Relaxed surfaces of TiMgV4O9 (P-3)

Miller indices refer to the conventional cell with roughly a = 5.0 Å, c = 13.9 Å. A slab's termination, or an adsorbate's site, needn't be the most stable one. Unless it was free, the lattice is the bulk crystal's, which may come from another functional.

A (0001) slab (4 Mg, 36 O, 4 Ti and 16 V atoms), relaxed in r2SCAN:
60
Lattice="4.9844 0 0 0.0259 8.6423 0 0 0 28.2951" pbc="T T F"
V 4.936 2.812 7.905
V 2.457 7.133 7.905
O 4.02 1.367 8.316
O 1.679 2.901 8.32
O 1.54 5.688 8.316
O 4.184 7.222 8.32
O 1.578 0.024 8.36
O 4.084 4.345 8.36
Ti 2.471 4.308 9.318
Ti 4.976 8.629 9.318
Mg 2.429 1.425 9.674
Mg 4.934 5.746 9.674
O 0.643 1.333 10.626
O 3.148 5.654 10.626
O 3.219 3.01 10.652
O 0.934 4.279 10.661
O 0.74 7.331 10.652
O 3.439 8.6 10.661
V 4.907 2.877 11.63
V 2.428 7.198 11.63
V 2.418 4.315 12.033
V 4.923 8.636 12.033
O 4.108 1.534 12.984
O 1.46 2.872 12.989
O 4.097 4.26 12.981
O 1.629 5.855 12.984
O 3.965 7.193 12.989
O 1.617 8.582 12.981
V 2.397 1.44 13.986
V 4.902 5.761 13.986
V 4.874 2.9 14.31
V 2.395 7.221 14.31
O 3.174 0.08 15.315
O 0.827 1.469 15.307
O 3.163 2.807 15.311
O 0.695 4.401 15.315
O 3.332 5.79 15.307
O 0.684 7.128 15.311
V 4.853 0.026 16.262
V 2.374 4.347 16.262
V 2.364 1.464 16.665
V 4.869 5.785 16.665
O 1.352 0.062 17.634
O 4.052 1.33 17.644
O 3.858 4.383 17.634
O 1.573 5.652 17.644
O 1.644 3.008 17.669
O 4.149 7.329 17.669
Mg 4.842 2.916 18.621
Mg 2.363 7.237 18.621
Ti 4.8 0.033 18.977
Ti 2.321 4.354 18.977
O 0.708 4.317 19.936
O 3.213 8.638 19.936
O 0.608 1.44 19.975
O 3.251 2.973 19.979
O 3.113 5.761 19.975
O 0.772 7.294 19.979
V 2.335 1.529 20.39
V 4.84 5.85 20.39

A (01-11) slab (8 Mg, 72 O, 8 Ti and 32 V atoms, net moment 1 μB), relaxed in r2SCAN:
120
Lattice="4.9844 0 0 -2.37 14.569 0 0 0 31.6429" pbc="T T F"
O 2.026 13.488 7.348
Mg 0.284 12.8 7.635
O -1.077 11.342 7.784
O 3.403 1.602 8.104
V 4.857 0.538 8.295
O 1.612 8.95 8.464
V 0.098 10.023 8.581
O -0.853 13.984 8.593
O 4.246 4.207 8.79
Ti 2.796 12.431 8.874
V 2.642 3.153 9.012
O 1.109 11.593 9.103
O 0.994 1.923 9.28
O 3.411 6.834 9.456
V -0.062 5.761 9.638
V 2.542 0.652 9.756
O 1.84 14.177 9.828
O 1.581 4.559 9.897
Ti 2.441 8.429 9.979
O -0.792 9.43 10.045
V 0.049 3.275 10.387
O 1.043 7.133 10.546
O 3.343 2.316 10.65
O -1.547 12.048 10.638
V 0.183 11.077 10.953
V 2.52 5.882 11.098
O 1.659 9.753 11.219
O -0.74 4.957 11.306
O 1.812 0.132 11.481
Mg 2.64 13.851 11.591
Mg 0.043 8.38 11.767
O 3.25 7.552 11.948
O 0.844 2.758 12.128
O 1.086 12.464 12.052
V 2.583 11.148 12.345
V 2.512 1.808 12.386
O -0.643 10.232 12.632
O 3.999 0.527 12.79
O 1.748 5.407 12.789
V 0.051 4.417 13.036
Ti 0.118 13.704 13.162
O -1.531 12.804 13.288
O 3.461 3.155 13.469
O 0.902 8.07 13.54
V 2.579 7.125 13.652
V 0.02 1.842 13.846
O 1.695 0.857 13.971
O -0.9 5.801 14.109
O 1.777 10.694 14.174
Ti 0.113 9.82 14.333
V 2.519 4.535 14.509
O 0.825 3.565 14.713
O 3.605 8.441 14.707
O 0.893 13.302 14.85
V 2.627 12.341 15.088
V 0.081 7.147 15.166
O 1.789 6.226 15.397
O -0.832 11.067 15.429
O 4.3 1.398 15.615
Mg 2.502 0.582 15.752
Mg 2.586 9.648 15.891
O 0.788 8.832 16.028
O 3.299 4.004 16.246
O -1.434 13.732 16.214
V 0.023 3.083 16.477
V 0.091 12.459 16.555
O 1.825 11.497 16.793
O 1.483 1.789 16.936
O -0.722 6.665 16.93
V 2.569 5.696 17.133
Ti -0.009 0.41 17.31
O 1.003 4.429 17.533
O 0.941 14.105 17.469
O 3.393 9.373 17.672
V 0.083 8.388 17.797
V 2.509 3.105 17.991
O 4.186 2.16 18.103
O 1.627 7.075 18.174
O -0.736 11.995 18.355
Ti 2.6 11.095 18.481
V 0.053 5.814 18.607
O 3.34 4.823 18.854
O 1.089 9.703 18.853
O 0.747 -0.001 19.011
V 2.576 8.422 19.257
V 0.135 13.651 19.298
O -0.741 7.472 19.515
O 1.632 12.336 19.59
O 1.838 2.678 19.695
Mg 0.06 1.851 19.876
Mg 0.078 10.948 20.052
O 3.276 10.098 20.162
O 0.844 5.274 20.337
O 3.429 0.478 20.424
V 2.568 4.348 20.545
V 2.535 13.723 20.69
O 1.745 7.914 20.993
O -0.719 12.751 21.005
O 4.045 3.097 21.097
V 0.055 6.956 21.256
O 0.896 0.8 21.598
Ti 2.647 1.801 21.664
O 3.507 5.671 21.746
O 0.878 10.622 21.815
V 2.546 9.578 21.887
V 0.166 4.47 22.005
O 1.677 3.396 22.187
O -0.89 8.307 22.363
O 1.609 13.206 22.54
V 2.446 7.077 22.631
Ti -0.078 12.368 22.768
O 0.842 6.024 22.853
V 0.006 0.208 23.062
O -1.413 10.815 23.05
O 3.476 1.281 23.178
V 0.231 9.692 23.348
O 1.685 8.629 23.539
O -1.19 13.457 23.859
Mg 2.434 12 24.008
O 0.692 11.312 24.295

A (01-13) slab (8 Mg, 72 O, 8 Ti and 32 V atoms, net moment 1.6 μB), relaxed in r2SCAN with the first 47 atoms held:
120
Lattice="4.9844 0 0 -2.344 19.0123 0 0 0 27.7565" pbc="T T F"
O 4 0.904 11.472
O -0.723 13.672 11.566
V 0.082 15.587 11.621
V -0.009 2.633 11.867
O 0.818 4.517 11.971
O 1.098 17.222 11.989
O 3.337 10.969 12.085
V 2.558 12.868 12.174
O 1.694 1.87 12.517
O 1.618 14.57 12.544
Mg 0.103 18.843 12.526
O -0.673 8.324 12.666
V 0.037 10.238 12.702
V 2.571 16.26 12.944
O -1.703 18.173 12.981
O 3.259 5.615 13.129
Mg 2.506 7.655 13.121
O 0.991 11.927 13.103
V 0.051 13.63 13.473
O -0.728 15.528 13.561
O 4.134 2.968 13.676
O 1.511 9.276 13.658
V -0.022 4.852 13.78
V 2.527 10.911 14.025
O 3.332 12.826 14.081
Ti 2.48 2.255 14.232
O 0.953 6.581 14.174
O 3.252 0.333 14.255
O 1.521 3.848 14.635
Ti -0.006 8.175 14.578
O -0.778 10.096 14.555
O 1.782 16.616 14.729
V 2.587 18.531 14.784
V 2.496 5.577 15.03
O 3.324 7.461 15.134
O 0.963 1.154 15.152
O 0.858 13.913 15.248
V 0.079 15.812 15.337
Mg -0.033 2.775 15.689
O 4.199 4.814 15.68
O -0.861 17.514 15.707
O 1.832 11.268 15.829
V 2.543 13.182 15.865
V 2.436 0.192 16.107
O 3.146 2.105 16.144
Mg 0.027 10.599 16.283
O -1.489 14.872 16.266
O 1.64 16.222 7.335
O 0.875 0.601 7.582
V 2.576 17.906 7.601
O -0.245 3.718 7.841
O 0.925 13.493 7.892
Ti 0.263 15.293 8.014
O -0.867 16.913 8.139
Ti -0.071 2.121 8.39
O 1.753 10.829 8.457
V 2.449 12.596 8.524
V -0.034 18.781 8.639
O -1.411 14.234 8.695
O 3.212 1.544 8.824
O 0.932 8.159 8.985
V 0.153 9.938 9.113
O -0.913 11.613 9.315
Mg 2.658 15.863 9.34
O 1.791 17.978 9.35
Mg -0.047 4.709 9.597
O 1.782 5.447 9.57
V 2.373 7.264 9.631
V 0.028 13.308 9.803
O 0.813 15.264 9.791
O 3.483 8.962 9.883
O 0.776 2.609 9.996
O 3.997 6.357 10.295
V 2.538 10.66 10.29
O 1.764 12.598 10.383
O -0.716 18.998 10.5
V 2.467 1.874 10.61
V 0.018 7.971 10.843
O 3.465 3.623 10.917
O 0.856 9.894 10.942
O -1.6 16.394 11.067
Ti 2.591 18.299 11.082
Ti 2.424 5.16 11.337
O 1.72 7.159 11.416
O 0.768 8.546 16.269
V 2.562 16.575 16.63
O 1.667 5.902 16.795
O 1.802 18.479 16.753
O -0.988 12.237 16.861
V 2.504 7.832 16.963
V 0.011 13.847 17.242
O 0.858 15.788 17.232
O 0.762 3.286 17.395
Ti 0.003 5.274 17.416
O 3.505 9.48 17.504
O 1.669 13.128 17.707
O 1.635 0.579 17.84
O 4.045 6.834 17.875
V 2.463 2.481 17.954
Ti 2.519 11.126 17.975
V 0.22 8.593 18.122
O 0.859 10.318 18.219
O -1.559 16.836 18.428
O 3.487 4.13 18.462
V 2.567 18.891 18.523
O 1.647 7.687 18.744
Mg 2.445 5.812 18.81
O 3.976 1.509 18.934
O -0.652 14.283 18.926
V 0.24 15.971 19.076
V 0.135 3.238 19.192
O 0.719 5.013 19.249
Mg 2.58 13.593 19.43
O 2.921 11.688 19.544
O 0.974 17.808 19.503
V 2.308 0.513 19.679
O 1.533 2.29 19.829
O 1.673 15.228 20.11
V 2.568 16.891 20.06
O -1.625 18.576 20.339

A (10-13) slab (8 Mg, 72 O, 8 Ti and 32 V atoms, net moment 0.9 μB), relaxed in r2SCAN with the first 54 atoms held:
120
Lattice="4.9844 0 0 2.5626 19.0255 0 0 0 28.8748" pbc="T T F"
O 5.874 12.234 11.579
V 5.064 10.295 11.658
V 2.54 4.217 11.919
O 1.777 2.319 12.015
O 6.634 14.978 12.043
Ti 5.035 6.603 12.129
O 4.369 8.521 12.142
Ti 2.563 0.636 12.521
O 5.792 17.744 12.507
O 0.837 4.921 12.634
O 3.527 11.287 12.607
V 5.059 3.022 12.73
V 5.098 15.97 12.991
O 4.288 14.031 13.071
Mg 2.613 18.245 13.143
O 4.218 1.241 13.193
O 1.568 7.599 13.162
V 5.095 12.28 13.479
O 5.868 10.375 13.572
O 3.515 3.946 13.672
V 2.603 14.698 13.756
O 3.419 16.556 13.766
O 4.264 6.762 14.044
O 1.604 0.347 14.139
V 5.079 8.62 14.054
O 1.814 12.943 14.238
V 2.587 11.038 14.331
O 0.902 3.052 14.617
O 6.114 15.719 14.648
Mg 5.069 5.073 14.668
O 3.395 9.287 14.74
V 2.585 7.348 14.819
V 5.045 1.271 15.08
O 4.155 12.031 15.203
O 6.845 18.398 15.176
Ti 2.556 3.657 15.289
O 1.89 5.574 15.303
O 3.313 14.797 15.668
Ti 2.647 16.715 15.681
O 3.342 1.974 15.795
O 6.033 8.34 15.768
V 2.579 0.076 15.891
O 1.808 11.085 16.231
V 2.618 13.024 16.152
O 4.073 4.652 16.323
Mg 5.119 15.298 16.303
O 4.301 17.32 16.354
V 2.616 9.334 16.64
O 3.389 7.428 16.733
O 1.036 1 16.832
V 5.108 11.751 16.917
O 5.924 13.61 16.927
O 1.784 3.816 17.205
V 2.6 5.674 17.214
O 3.387 9.841 7.431
O 3.846 12.759 7.829
Mg 4.799 10.968 8.213
O 5.825 8.7 8.292
O 3.609 2.813 8.355
O 4.39 5.411 8.804
Ti 2.472 9.484 8.811
O 1.639 11.395 8.941
V 2.555 13.005 8.854
V 5.011 7.241 9.002
O 0.753 1.631 9.328
Ti 4.87 3.47 9.282
O 6.318 14.326 9.347
O 3.244 7.771 9.439
V 2.708 5.821 9.648
O 6.929 17.192 9.836
Mg 2.499 2.245 9.898
O 1.754 4.197 9.946
V 0.028 0.102 10
O 3.999 10.5 9.998
V 2.503 15.476 10.372
O 3.259 0.495 10.522
O 1.051 6.863 10.5
O 3.396 13.274 10.49
V 5.208 17.59 10.643
V 2.534 11.471 10.896
O 4.083 3.289 10.977
O 1.708 9.679 10.95
O 4.324 15.86 10.963
V 5.131 13.98 11.124
O 3.377 6.012 11.483
Mg 2.569 8.026 11.502
O 3.628 18.628 11.458
O 6.631 16.473 17.288
V 5.089 8.072 17.432
O 4.329 10.005 17.39
O 3.606 12.725 17.811
Mg 2.511 2.111 17.897
O 0.925 6.36 17.864
O 3.334 0.195 17.996
V 5.122 4.483 17.962
V 4.992 17.416 18.19
Ti 0.158 0.508 18.417
O 4.261 2.751 18.439
O 1.621 9.107 18.373
O 4.392 15.48 18.396
V 2.614 15.895 18.838
O 3.672 5.507 18.913
O 5.841 11.804 18.936
Ti 5.08 13.726 19.009
O 3.217 17.847 19.016
V 4.953 10.147 19.249
O 4.45 8.163 19.394
O 6.745 14.421 19.543
Mg 2.665 12.387 19.606
O 1.076 1.55 19.678
V 2.646 8.71 19.839
O 1.059 4.569 19.877
V 5.201 6.441 19.989
V 5.003 3.042 20.108
O 3.347 10.496 20.117
O 4.157 13.411 20.401
O 1.937 7.088 20.496
V 2.831 5.224 20.651
O 3.647 3.472 21.067
O 4.386 6.218 21.429
